Relaxed structures from a DFT study of the reaction Si2H5* → SiH* + SiH4(g) (elimination from an adsorbed fragment; the group's SiH3 leaves with one of its own H atoms) at the two atoms of one dimer (Ge-Si2H5 and Ge-H) on otherwise H-covered Si(001)-2×1

They can include metastable forms and reference structures, such as a clean host or a free molecule. Learned potentials proposed many of the starting structures, and made any amorphous part.

A slab (Ge2H52Si112), relaxed in r2SCAN+rVV10 with the first 64 atoms held:
166
Lattice="15.3748 0 0 0 15.3748 0 0 0 27.5" pbc="T T F"
H 1.922 0.789 6
H 5.766 0.789 6
H 9.609 0.789 6
H 13.453 0.789 6
H 1.922 3.055 6
H 5.766 3.055 6
H 9.609 3.055 6
H 13.453 3.055 6
H 1.922 4.633 6
H 5.766 4.633 6
H 9.609 4.633 6
H 13.453 4.633 6
H 1.922 6.899 6
H 5.766 6.899 6
H 9.609 6.899 6
H 13.453 6.899 6
H 1.922 8.476 6
H 5.766 8.476 6
H 9.609 8.476 6
H 13.453 8.476 6
H 1.922 10.742 6
H 5.766 10.742 6
H 9.609 10.742 6
H 13.453 10.742 6
H 1.922 12.32 6
H 5.766 12.32 6
H 9.609 12.32 6
H 13.453 12.32 6
H 1.922 14.586 6
H 5.766 14.586 6
H 9.609 14.586 6
H 13.453 14.586 6
Si 1.922 1.922 6.968
Si 5.766 1.922 6.968
Si 9.609 1.922 6.968
Si 13.453 1.922 6.968
Si 1.922 5.766 6.968
Si 5.766 5.766 6.968
Si 9.609 5.766 6.968
Si 13.453 5.766 6.968
Si 1.922 9.609 6.968
Si 5.766 9.609 6.968
Si 9.609 9.609 6.968
Si 13.453 9.609 6.968
Si 1.922 13.453 6.968
Si 5.766 13.453 6.968
Si 9.609 13.453 6.968
Si 13.453 13.453 6.968
Si 0 1.922 8.327
Si 3.844 1.922 8.327
Si 7.687 1.922 8.327
Si 11.531 1.922 8.327
Si 0 5.766 8.327
Si 3.844 5.766 8.327
Si 7.687 5.766 8.327
Si 11.531 5.766 8.327
Si 0 9.609 8.327
Si 3.844 9.609 8.327
Si 7.687 9.609 8.327
Si 11.531 9.609 8.327
Si 0 13.453 8.327
Si 3.844 13.453 8.327
Si 7.687 13.453 8.327
Si 11.531 13.453 8.327
Si 3.876 0 9.684
Si 7.654 0 9.683
Si 11.564 0 9.684
Si 15.342 0 9.684
Si 3.875 3.843 9.683
Si 7.655 3.843 9.684
Si 11.565 3.843 9.683
Si 15.343 3.843 9.684
Si 3.877 7.687 9.684
Si 7.656 7.687 9.686
Si 11.563 7.687 9.685
Si 15.341 7.687 9.686
Si 3.875 11.532 9.683
Si 7.655 11.531 9.684
Si 11.564 11.532 9.683
Si 15.342 11.532 9.683
Si 1.922 0 10.958
Si 9.609 0 10.957
Si 1.922 3.844 10.959
Si 9.611 3.842 10.957
Si 1.922 7.687 10.959
Si 9.611 7.687 10.962
Si 1.922 11.531 10.959
Si 9.61 11.533 10.957
Si 5.765 0 11.125
Si 13.453 0 11.126
Si 5.764 3.841 11.122
Si 13.454 3.842 11.125
Si 5.766 7.687 11.127
Si 13.451 7.687 11.129
Si 5.763 11.534 11.122
Si 13.454 11.533 11.124
Si 1.922 1.922 12.274
Si 9.609 1.921 12.274
Si 1.923 5.765 12.275
Si 9.613 5.762 12.274
Si 1.923 9.609 12.275
Si 9.611 9.613 12.275
Si 1.922 13.453 12.274
Si 9.608 13.454 12.274
Si 5.764 1.921 12.526
Si 13.453 1.921 12.528
Si 5.762 5.761 12.523
Si 13.454 5.762 12.528
Si 5.762 9.614 12.524
Si 13.454 9.613 12.528
Si 5.764 13.454 12.527
Si 13.453 13.453 12.528
Si 0.109 1.922 13.768
Si 3.734 1.922 13.768
Si 7.795 1.918 13.766
Si 11.421 1.917 13.767
Si 7.795 5.744 13.752
Si 11.423 5.741 13.767
Si 0.11 5.765 13.769
Si 3.735 5.765 13.77
Si 0.11 9.61 13.769
Si 3.735 9.61 13.77
Si 7.793 9.631 13.754
Si 11.423 9.634 13.766
Si 0.109 13.453 13.768
Si 3.734 13.453 13.768
Si 7.795 13.457 13.766
Si 11.421 13.458 13.767
Si 0.718 0 14.987
Si 3.126 0 14.987
Si 8.404 0 14.987
Si 10.812 0 14.988
Si 0.719 3.843 14.988
Si 3.127 3.843 14.989
Si 8.401 3.836 14.987
Si 10.81 3.831 14.992
Si 0.718 7.687 14.987
Si 3.127 7.687 14.988
Ge 8.335 7.687 15.043
Ge 10.837 7.688 15.027
Si 0.718 11.531 14.988
Si 3.127 11.531 14.989
Si 8.401 11.54 14.988
Si 10.809 11.544 14.992
H 0.182 0 16.381
H 3.662 0 16.381
H 7.866 0 16.38
H 11.348 0 16.381
H 0.183 3.843 16.382
H 3.663 3.843 16.383
H 7.863 3.842 16.38
H 11.347 3.834 16.385
H 0.183 7.687 16.381
H 3.66 7.688 16.383
H 0.182 11.531 16.382
H 3.663 11.532 16.382
H 7.862 11.533 16.381
H 11.346 11.541 16.385
H 11.405 7.689 16.455
Si 7.333 7.664 17.207
H 6.453 6.467 17.309
H 6.479 8.875 17.356
H 9.851 6.424 18.641
H 9.827 8.836 18.737
Si 8.988 7.615 18.851
H 8.41 7.554 20.218

A slab (Ge2H48Si111), relaxed in r2SCAN+rVV10 with the first 64 atoms held:
161
Lattice="15.3748 0 0 0 15.3748 0 0 0 27.5" pbc="T T F"
H 1.922 0.789 6
H 5.766 0.789 6
H 9.609 0.789 6
H 13.453 0.789 6
H 1.922 3.055 6
H 5.766 3.055 6
H 9.609 3.055 6
H 13.453 3.055 6
H 1.922 4.633 6
H 5.766 4.633 6
H 9.609 4.633 6
H 13.453 4.633 6
H 1.922 6.899 6
H 5.766 6.899 6
H 9.609 6.899 6
H 13.453 6.899 6
H 1.922 8.476 6
H 5.766 8.476 6
H 9.609 8.476 6
H 13.453 8.476 6
H 1.922 10.742 6
H 5.766 10.742 6
H 9.609 10.742 6
H 13.453 10.742 6
H 1.922 12.32 6
H 5.766 12.32 6
H 9.609 12.32 6
H 13.453 12.32 6
H 1.922 14.586 6
H 5.766 14.586 6
H 9.609 14.586 6
H 13.453 14.586 6
Si 1.922 1.922 6.968
Si 5.766 1.922 6.968
Si 9.609 1.922 6.968
Si 13.453 1.922 6.968
Si 1.922 5.766 6.968
Si 5.766 5.766 6.968
Si 9.609 5.766 6.968
Si 13.453 5.766 6.968
Si 1.922 9.609 6.968
Si 5.766 9.609 6.968
Si 9.609 9.609 6.968
Si 13.453 9.609 6.968
Si 1.922 13.453 6.968
Si 5.766 13.453 6.968
Si 9.609 13.453 6.968
Si 13.453 13.453 6.968
Si 0 1.922 8.327
Si 3.844 1.922 8.327
Si 7.687 1.922 8.327
Si 11.531 1.922 8.327
Si 0 5.766 8.327
Si 3.844 5.766 8.327
Si 7.687 5.766 8.327
Si 11.531 5.766 8.327
Si 0 9.609 8.327
Si 3.844 9.609 8.327
Si 7.687 9.609 8.327
Si 11.531 9.609 8.327
Si 0 13.453 8.327
Si 3.844 13.453 8.327
Si 7.687 13.453 8.327
Si 11.531 13.453 8.327
Si 3.874 0.002 9.679
Si 7.654 0.001 9.679
Si 11.574 0.002 9.676
Si 15.346 0 9.682
Si 3.878 3.843 9.681
Si 7.658 3.844 9.683
Si 11.574 3.84 9.675
Si 15.352 3.841 9.679
Si 3.875 7.689 9.685
Si 7.656 7.69 9.69
Si 11.555 7.695 9.695
Si 15.34 7.689 9.687
Si 3.868 11.532 9.681
Si 7.654 11.528 9.689
Si 11.547 11.521 9.698
Si 15.339 11.531 9.684
Si 9.619 0.003 10.937
Si 9.621 3.836 10.944
Si 1.924 0 10.958
Si 1.928 3.845 10.959
Si 1.921 7.691 10.961
Si 9.601 7.698 10.987
Si 1.918 11.53 10.96
Si 9.591 11.496 10.998
Si 5.761 0.009 11.115
Si 13.459 -0.002 11.123
Si 5.766 3.848 11.121
Si 13.465 3.834 11.111
Si 5.764 7.699 11.127
Si 13.45 7.691 11.131
Si 5.756 11.536 11.116
Si 13.449 11.531 11.124
Si 9.625 13.461 12.246
Si 1.926 1.923 12.273
Si 9.616 1.917 12.262
Si 1.931 5.767 12.275
Si 9.636 5.751 12.259
Si 1.922 9.611 12.281
Si 1.924 13.453 12.274
Si 9.581 9.584 12.378
Si 5.765 1.927 12.522
Si 13.46 1.919 12.522
Si 13.476 5.75 12.507
Si 5.757 5.772 12.519
Si 5.747 9.625 12.528
Si 13.452 9.618 12.534
Si 5.754 13.463 12.507
Si 13.458 13.454 12.525
Si 7.808 5.736 13.71
Si 11.459 5.716 13.742
Si 7.8 13.5 13.702
Si 0.114 1.922 13.767
Si 3.738 1.923 13.767
Si 7.801 1.925 13.752
Si 11.427 1.908 13.756
Si 0.117 5.762 13.763
Si 3.737 5.771 13.777
Si 0.108 9.612 13.772
Si 3.731 9.609 13.782
Si 11.436 9.626 13.805
Si 0.112 13.453 13.768
Si 3.736 13.453 13.768
Si 11.424 13.459 13.757
Si 7.706 9.656 13.875
Si 0.721 0.001 14.986
Si 3.129 0.001 14.986
Si 8.405 0.009 14.968
Si 0.722 3.843 14.986
Si 3.13 3.843 14.988
Si 8.415 3.841 14.967
Si 10.823 3.821 14.978
Ge 10.935 7.639 15.042
Si 0.712 7.685 14.985
Si 3.12 7.689 15
Si 0.72 11.533 14.991
Si 3.13 11.534 14.996
Si 8.402 11.644 14.989
Si 10.81 11.558 15.002
Si 10.812 15.372 14.979
Ge 8.453 7.513 15.152
Si 7.019 8.979 16.227
H 0.186 0.002 16.38
H 3.665 0.001 16.38
H 11.346 -0.001 16.374
H 0.184 3.845 16.379
H 3.665 3.84 16.382
H 11.358 3.829 16.372
H 7.869 3.859 16.357
H 0.169 7.679 16.375
H 3.635 7.681 16.399
H 0.181 11.537 16.383
H 3.662 11.542 16.39
H 11.332 11.587 16.4
H 7.869 11.86 16.36
H 7.855 15.358 16.356
H 11.521 7.62 16.462
H 8.195 9.612 16.949
